Relaxed structures: P-4m2 AlInAs2(100) [zincblende (110)] on P42/mnm TiO2(110)

3 cells of AlInAs2(100) on 4 of TiO2(110), with [001] along [001]; the film is strained by +4.5% and +0.3% in the plane and −1.1% along its normal. The learned potential PET-MAD placed the film on the substrate, for up to three pairs of terminations. DFT then relaxed up to 6 Å on each side of the interface, with the rest of the substrate held and the rest of the film rigid, and the same atoms of each slab alone.

The strained slab of P-4m2 AlInAs2(100) [zincblende (110)] alone (18 Al, 36 As and 18 In atoms), relaxed in r2SCAN+rVV10:
72
Lattice="5.9148 0 0 0 12.9754 0 0 0 36" pbc="T T F"
As 3.407 1.421 6.513
As 3.408 5.746 6.513
As 3.408 10.071 6.513
Al 4.45 3.583 7.247
Al 4.45 7.908 7.247
Al 4.449 12.233 7.247
In 1.917 1.419 8.715
In 1.917 5.745 8.715
In 1.917 10.07 8.715
As 0.362 3.582 8.867
As 0.362 7.907 8.868
As 0.361 12.232 8.867
As 3.518 1.42 10.849
As 3.518 5.745 10.849
As 3.519 10.07 10.849
Al 4.846 3.582 10.904
Al 4.846 7.907 10.904
Al 4.846 12.233 10.904
In 1.891 1.415 12.928
As 0.334 3.582 12.929
In 1.891 5.741 12.928
As 0.334 7.907 12.929
In 1.891 10.066 12.928
As 0.334 12.233 12.929
As 3.544 1.411 14.975
Al 4.854 3.576 14.977
As 3.544 5.736 14.975
Al 4.854 7.901 14.977
As 3.544 10.061 14.975
Al 4.854 12.227 14.977
In 1.891 1.415 17.023
As 0.334 3.582 17.025
In 1.891 5.741 17.023
As 0.334 7.907 17.025
In 1.891 10.066 17.023
As 0.334 12.233 17.025
As 3.544 1.411 19.07
Al 4.854 3.576 19.072
As 3.544 5.736 19.07
Al 4.854 7.901 19.072
As 3.544 10.061 19.07
Al 4.854 12.227 19.072
In 1.891 1.415 21.118
As 0.334 3.582 21.12
In 1.891 5.741 21.118
As 0.334 7.907 21.12
In 1.891 10.066 21.118
As 0.334 12.233 21.12
As 3.544 1.411 23.165
Al 4.854 3.576 23.168
As 3.544 5.736 23.165
Al 4.854 7.901 23.168
As 3.544 10.061 23.165
Al 4.854 12.227 23.168
In 1.879 1.415 25.191
As 0.307 3.578 25.225
In 1.879 5.74 25.191
As 0.307 7.903 25.225
In 1.879 10.065 25.191
As 0.307 12.228 25.225
As 3.547 1.411 27.275
Al 4.851 3.574 27.319
As 3.547 5.737 27.275
Al 4.851 7.899 27.319
As 3.547 10.062 27.275
Al 4.851 12.225 27.319
In 1.456 1.411 28.834
In 1.456 5.736 28.834
In 1.456 10.062 28.834
As 0.134 3.572 29.463
As 0.134 7.897 29.463
As 0.134 12.222 29.463

The interface (18 Al, 36 As, 18 In, 96 O and 48 Ti atoms), relaxed in r2SCAN+rVV10:
216
Lattice="5.9148 0 0 0 12.9754 0 0 0 57.6" pbc="T T F"
O 0.01 6.484 7.181
O 2.968 6.484 7.181
O 0.01 12.972 7.181
O 2.968 12.972 7.181
Ti 1.497 0.003 8.243
Ti 4.454 0.003 8.243
Ti 1.497 6.491 8.243
Ti 4.454 6.491 8.243
O 1.484 2.026 8.309
O 4.441 2.026 8.309
O 1.485 4.46 8.315
O 4.442 4.46 8.315
O 1.484 8.514 8.309
O 4.441 8.514 8.309
O 1.485 10.948 8.315
O 4.442 10.948 8.315
Ti 0.004 3.245 8.637
Ti 2.961 3.245 8.637
Ti 0.004 9.732 8.637
Ti 2.961 9.732 8.637
O 0 0.003 9.72
O 2.958 0.003 9.72
O 0 6.491 9.72
O 2.958 6.491 9.72
O 0 3.242 10.434
O 2.957 3.242 10.434
O 0 9.73 10.434
O 2.957 9.73 10.434
Ti 0.012 -0.001 11.572
Ti 2.969 -0.001 11.572
Ti 0.012 6.487 11.572
Ti 2.969 6.487 11.572
O 1.478 1.298 11.681
O 4.436 1.298 11.681
O 1.478 5.187 11.68
O 4.435 5.187 11.68
O 1.478 7.786 11.681
O 4.436 7.786 11.681
O 1.478 11.675 11.68
O 4.435 11.675 11.68
Ti 1.478 3.243 11.792
Ti 4.436 3.243 11.792
Ti 1.478 9.731 11.792
Ti 4.436 9.731 11.792
O 0 3.244 12.968
O 2.957 3.244 12.968
O 0 9.732 12.968
O 2.957 9.732 12.968
O 0 0 13.672
O 2.957 0 13.672
O 0 6.488 13.672
O 2.957 6.488 13.672
Ti 1.479 0 14.942
Ti 4.436 0 14.942
O 1.479 1.974 14.942
O 4.436 1.974 14.942
Ti 0 3.244 14.942
Ti 2.957 3.244 14.942
O 1.479 4.514 14.942
O 4.436 4.514 14.942
Ti 1.479 6.488 14.942
Ti 4.436 6.488 14.942
O 1.479 8.462 14.942
O 4.436 8.462 14.942
Ti 0 9.732 14.942
Ti 2.957 9.732 14.942
O 1.479 11.001 14.942
O 4.436 11.001 14.942
O 0 0 16.212
O 2.957 0 16.212
O 0 6.488 16.212
O 2.957 6.488 16.212
O 0 3.244 16.916
O 2.957 3.244 16.916
O 0 9.732 16.916
O 2.957 9.732 16.916
Ti 0 0 18.186
Ti 2.957 0 18.186
O 1.479 1.27 18.186
O 4.436 1.27 18.186
Ti 1.479 3.244 18.186
Ti 4.436 3.244 18.186
O 1.479 5.218 18.186
O 4.436 5.218 18.186
Ti 0 6.488 18.186
Ti 2.957 6.488 18.186
O 1.479 7.758 18.186
O 4.436 7.758 18.186
Ti 1.479 9.732 18.186
Ti 4.436 9.732 18.186
O 1.479 11.705 18.186
O 4.436 11.705 18.186
O 0 3.244 19.456
O 2.957 3.244 19.456
O 0 9.732 19.456
O 2.957 9.732 19.456
O 0 0 20.16
O 2.957 0 20.16
O 0 6.488 20.16
O 2.957 6.488 20.16
Ti 1.486 0.004 21.365
Ti 0.002 3.248 21.403
Ti 1.486 6.495 21.366
Ti 4.429 6.501 21.367
O 1.477 8.438 21.423
O 4.433 8.439 21.444
Ti 2.946 9.737 21.414
O 1.478 11.025 21.424
O 4.433 11.023 21.445
Ti 4.428 12.973 21.368
O 1.482 1.972 21.468
O 4.441 1.969 21.467
Ti 2.956 3.247 21.482
O 1.482 4.515 21.468
O 4.441 4.518 21.468
Ti 0.004 9.735 21.453
O 0.005 0.051 22.712
O 0.005 6.436 22.712
O 2.954 0.031 22.76
O 2.954 6.456 22.76
O 0.023 9.73 23.378
O 2.907 9.73 23.36
O 0.004 3.244 23.524
O 2.986 3.244 23.537
Ti 0.004 6.495 24.495
Ti 4.375 9.731 24.535
Ti 0.003 12.966 24.495
Ti 2.946 6.499 24.588
Ti 2.945 12.963 24.589
Ti 4.453 3.244 24.686
O 4.463 7.736 24.693
O 4.463 11.726 24.692
O 1.442 7.722 24.799
Ti 1.449 9.731 24.843
O 1.442 11.74 24.798
O 1.477 1.237 24.92
O 1.477 5.25 24.92
O 4.45 1.228 24.994
Ti 1.377 3.243 24.953
O 4.45 5.259 24.994
O 2.978 9.733 25.829
O 5.846 9.732 25.934
O 5.9 3.241 26.067
O 2.961 3.244 26.177
As 3.352 7.498 27.58
As 3.354 11.974 27.577
In 4.784 9.735 27.773
As 3.507 3.247 27.893
In 4.85 1.016 27.997
In 4.846 5.482 28.004
As 0.812 9.736 29.615
Al 2.167 7.588 29.696
Al 2.167 11.884 29.694
As 0.815 1.056 29.759
Al 1.934 3.248 29.8
As 0.815 5.44 29.761
As 3.49 3.249 31.742
In 5.117 9.737 31.709
In 5.012 1.057 31.784
In 5.012 5.44 31.785
As 3.498 7.609 31.783
As 3.497 11.864 31.782
As 0.787 1.085 33.806
Al 2.097 3.25 33.808
As 0.787 5.41 33.806
Al 2.097 7.575 33.808
As 0.787 9.735 33.806
Al 2.097 11.9 33.808
In 5.048 1.089 35.854
As 3.491 3.256 35.855
In 5.048 5.414 35.854
As 3.491 7.581 35.855
In 5.048 9.74 35.854
As 3.491 11.906 35.855
As 0.787 1.085 37.901
Al 2.097 3.25 37.903
As 0.787 5.41 37.901
Al 2.097 7.575 37.903
As 0.787 9.735 37.901
Al 2.097 11.9 37.903
In 5.048 1.089 39.949
In 5.048 5.414 39.949
In 5.048 9.74 39.949
As 3.491 3.256 39.95
As 3.491 7.581 39.95
As 3.491 11.906 39.95
As 0.787 1.085 41.996
Al 2.097 3.25 41.998
As 0.787 5.41 41.996
Al 2.097 7.575 41.998
As 0.787 9.735 41.996
Al 2.097 11.9 41.998
In 5.048 1.089 44.044
As 3.491 3.256 44.046
In 5.048 5.414 44.044
As 3.491 7.581 44.046
In 5.048 9.74 44.044
As 3.491 11.906 44.046
As 0.765 1.095 46.115
Al 2.084 3.258 46.069
As 0.765 5.421 46.115
Al 2.084 7.583 46.069
As 0.765 9.746 46.115
Al 2.084 11.909 46.069
As 3.518 3.255 48.097
As 3.518 7.58 48.097
As 3.518 11.905 48.097
In 5.074 1.092 48.244
In 5.074 5.417 48.244
In 5.074 9.742 48.244
Al 1.714 3.262 49.733
Al 1.714 7.587 49.733
Al 1.714 11.912 49.733
As 0.661 1.094 50.436
As 0.661 5.42 50.436
As 0.661 9.745 50.436

The strained slab of P-4m2 AlInAs2(100) [zincblende (110)] alone (18 Al, 36 As and 18 In atoms), relaxed in r2SCAN+rVV10:
72
Lattice="5.9148 0 0 0 12.9754 0 0 0 36" pbc="T T F"
As 3.319 3.247 6.537
As 3.321 7.573 6.537
As 3.32 11.898 6.538
In 4.643 1.087 7.165
In 4.643 5.411 7.165
In 4.644 9.738 7.166
As 0.818 1.087 8.724
Al 2.123 3.249 8.682
As 0.817 5.412 8.723
Al 2.124 7.574 8.682
As 0.819 9.736 8.725
Al 2.123 11.899 8.683
In 5.067 1.09 10.81
As 3.495 3.253 10.778
In 5.066 5.415 10.81
As 3.495 7.578 10.779
In 5.067 9.741 10.81
As 3.495 11.902 10.779
As 0.818 1.086 12.833
Al 2.128 3.251 12.835
As 0.818 5.411 12.833
Al 2.128 7.577 12.835
As 0.818 9.736 12.833
Al 2.128 11.902 12.835
In 5.08 1.091 14.881
As 3.523 3.257 14.883
In 5.08 5.416 14.881
As 3.523 7.582 14.883
In 5.08 9.741 14.881
As 3.523 11.908 14.883
As 0.818 1.086 16.928
Al 2.128 3.251 16.93
As 0.818 5.411 16.928
Al 2.128 7.577 16.93
As 0.818 9.736 16.928
Al 2.128 11.902 16.93
In 5.08 1.091 18.977
As 3.523 3.257 18.978
In 5.08 5.416 18.977
As 3.523 7.582 18.978
In 5.08 9.741 18.977
As 3.523 11.908 18.978
As 0.818 1.086 21.024
Al 2.128 3.251 21.026
As 0.818 5.411 21.024
Al 2.128 7.577 21.026
As 0.818 9.736 21.024
Al 2.128 11.902 21.026
In 5.08 1.091 23.072
As 3.523 3.257 23.073
In 5.08 5.416 23.072
As 3.523 7.582 23.073
In 5.08 9.741 23.072
As 3.523 11.908 23.073
As 0.796 1.097 25.142
Al 2.115 3.259 25.097
As 0.796 5.422 25.142
Al 2.115 7.585 25.097
As 0.796 9.747 25.142
Al 2.115 11.91 25.097
As 3.549 3.256 27.125
As 3.549 7.581 27.125
As 3.549 11.906 27.125
In 5.106 1.093 27.271
In 5.106 5.418 27.271
In 5.106 9.743 27.271
Al 1.746 3.263 28.76
Al 1.746 7.588 28.76
Al 1.746 11.913 28.76
As 0.692 1.096 29.463
As 0.692 5.421 29.463
As 0.692 9.746 29.463
